Relaxed structures: I41/amd Sn(100) on P6/mmm SrAg5(0001)

3 cells of Sn(100) on 2 of SrAg5(0001), with [010] along [11-20]; the film is strained by +3.3% and −2.4% in the plane and +0.5% along its normal. The learned potential PET-MAD placed the film on the substrate, for up to three pairs of terminations. DFT then relaxed up to 6 Å on each side of the interface, with the rest of the substrate held and the rest of the film rigid, and the same atoms of each slab alone.

The interface (30 Ag, 24 Sn and 6 Sr atoms), relaxed in r2SCAN+rVV10:
60
Lattice="5.6969 0 0 0 9.8673 0 0 0 35.84" pbc="T T F"
Ag 2.843 0.004 6.623
Ag 1.418 2.469 6.622
Ag 4.268 2.471 6.622
Ag 5.691 4.938 6.623
Ag 1.419 7.405 6.622
Ag 4.267 7.403 6.622
Sr 0.004 0.002 8.757
Sr 2.852 4.936 8.757
Ag 2.849 1.65 8.877
Ag 0.004 3.293 8.877
Ag 0.001 6.583 8.877
Ag 2.852 8.226 8.877
Ag 2.848 0 11.136
Ag 1.424 2.467 11.136
Ag 4.273 2.467 11.136
Ag 0 4.934 11.136
Ag 1.424 7.4 11.136
Ag 4.273 7.4 11.136
Sr 0.001 0.001 13.271
Sr 2.847 4.935 13.271
Ag 2.849 1.641 13.438
Ag 5.696 3.296 13.438
Ag 5.694 6.577 13.439
Ag 2.848 8.226 13.439
Ag 2.847 0.002 15.719
Ag 1.428 2.473 15.72
Ag 4.276 2.467 15.72
Ag -0.001 4.936 15.72
Ag 1.423 7.402 15.725
Ag 4.272 7.405 15.727
Sr 0.002 0.013 17.497
Sr 2.852 4.929 17.496
Ag 2.853 1.635 18.079
Ag 0.006 3.305 18.08
Ag 0.001 6.577 18.08
Ag 2.847 8.232 18.079
Sn 0.962 1.7 20.372
Sn 3.81 3.245 20.371
Sn 0.962 4.978 20.371
Sn 3.789 6.551 20.37
Sn 0.94 8.263 20.372
Sn 3.81 9.834 20.371
Sn 0.994 1.813 23.294
Sn 3.842 3.135 23.293
Sn 0.944 5.093 23.296
Sn 3.804 6.455 23.29
Sn 0.956 8.361 23.291
Sn 3.792 9.723 23.296
Sn 3.806 0.245 26.257
Sn 0.958 1.41 26.258
Sn 3.806 3.534 26.257
Sn 0.958 4.699 26.258
Sn 3.806 6.823 26.257
Sn 0.958 7.988 26.258
Sn 0.96 1.798 29.212
Sn 3.81 3.162 29.214
Sn 0.96 5.087 29.212
Sn 3.81 6.451 29.214
Sn 0.96 8.376 29.212
Sn 3.81 9.74 29.214

The strained slab of I41/amd Sn(100) alone (24 Sn atoms), relaxed in r2SCAN+rVV10:
24
Lattice="5.6969 0 0 0 9.8673 0 0 0 22.4" pbc="T T F"
Sn 3.813 0.096 6.822
Sn 0.965 1.571 6.822
Sn 3.813 3.385 6.821
Sn 0.965 4.86 6.823
Sn 3.813 6.674 6.821
Sn 0.964 8.149 6.822
Sn 0.965 1.792 9.715
Sn 3.814 3.163 9.715
Sn 0.965 5.081 9.715
Sn 3.814 6.452 9.714
Sn 0.965 8.37 9.715
Sn 3.814 9.741 9.714
Sn 3.815 0.25 12.667
Sn 0.966 1.415 12.669
Sn 3.815 3.539 12.667
Sn 0.966 4.704 12.669
Sn 3.815 6.828 12.667
Sn 0.966 7.993 12.669
Sn 0.969 1.803 15.623
Sn 3.818 3.167 15.624
Sn 0.969 5.092 15.623
Sn 3.818 6.456 15.624
Sn 0.969 8.381 15.623
Sn 3.818 9.745 15.624

The interface (30 Ag, 24 Sn and 6 Sr atoms), relaxed in r2SCAN+rVV10:
60
Lattice="5.6969 0 0 0 9.8673 0 0 0 35.84" pbc="T T F"
Ag 2.848 1.652 6.604
Ag 5.695 3.29 6.601
Ag 0 6.586 6.604
Ag 2.846 8.224 6.601
Sr 0.002 0.004 6.84
Sr 2.85 4.938 6.84
Ag 1.424 2.467 8.913
Ag 4.272 2.467 8.913
Ag 5.694 4.931 8.912
Ag 1.424 7.4 8.913
Ag 4.273 7.401 8.913
Ag 2.846 9.865 8.912
Sr 0 0 11.196
Ag 2.848 1.645 11.196
Ag 0 3.289 11.196
Sr 2.848 4.934 11.196
Ag 0 6.578 11.196
Ag 2.848 8.223 11.196
Ag 1.425 2.467 13.476
Ag 4.274 2.467 13.479
Ag 0 4.934 13.479
Ag 1.425 7.4 13.481
Ag 4.273 7.4 13.484
Ag 2.849 9.866 13.479
Ag 2.846 1.649 15.742
Ag 0.005 3.284 15.743
Ag 0.006 6.577 15.748
Ag 2.845 8.222 15.748
Sr 5.695 0 15.858
Sr 2.853 4.932 15.861
Ag 2.849 0.01 18.02
Ag 1.427 2.468 18.03
Ag 4.276 2.465 18.026
Ag 0.001 4.923 18.023
Ag 1.426 7.399 18.04
Ag 4.275 7.4 18.032
Sn 2.851 5.016 19.746
Sn 0.004 9.784 19.745
Sn 2.852 1.69 20.468
Sn 0.001 3.242 20.471
Sn 0 6.518 20.47
Sn 2.856 8.282 20.468
Sn 0.006 0.17 22.942
Sn 2.856 4.78 22.944
Sn 2.855 1.367 23.346
Sn 0.008 3.587 23.348
Sn 0.009 6.835 23.354
Sn 2.857 7.986 23.354
Sn 2.854 1.891 26.227
Sn 0.005 3.056 26.229
Sn 2.854 5.18 26.227
Sn 0.005 6.345 26.229
Sn 2.854 8.469 26.227
Sn 0.005 9.634 26.229
Sn 0.008 0.154 29.183
Sn 2.857 1.519 29.184
Sn 0.008 3.443 29.183
Sn 2.857 4.808 29.184
Sn 0.008 6.733 29.183
Sn 2.857 8.097 29.184

The slab of P6/mmm SrAg5(0001) alone (30 Ag and 6 Sr atoms), relaxed in r2SCAN+rVV10:
36
Lattice="5.6969 0 0 0 9.8673 0 0 0 25.6" pbc="T T F"
Ag 2.848 1.652 7.115
Ag 5.695 3.29 7.112
Ag 0 6.586 7.115
Ag 2.846 8.224 7.112
Sr 0.002 0.004 7.351
Sr 2.85 4.938 7.351
Ag 1.424 2.467 9.424
Ag 4.272 2.467 9.424
Ag 5.694 4.931 9.423
Ag 1.424 7.4 9.424
Ag 4.273 7.401 9.424
Ag 2.846 9.865 9.423
Sr 0 0 11.707
Ag 2.848 1.645 11.707
Ag 0 3.289 11.707
Sr 2.848 4.934 11.707
Ag 0 6.578 11.707
Ag 2.848 8.223 11.707
Ag 2.848 -0.001 13.983
Ag 1.424 2.466 13.993
Ag 4.273 2.466 13.993
Ag 0 4.933 13.983
Ag 1.424 7.4 13.993
Ag 4.272 7.4 13.993
Ag 2.848 1.63 16.25
Ag -0.001 3.3 16.25
Ag 0 6.563 16.25
Ag 2.848 8.233 16.25
Sr 2.848 4.932 16.418
Sr -0.001 9.865 16.418
Ag 1.424 2.465 18.493
Ag 4.272 2.465 18.493
Ag 0 4.932 18.496
Ag 1.424 7.399 18.493
Ag 4.272 7.398 18.493
Ag 2.848 9.865 18.496
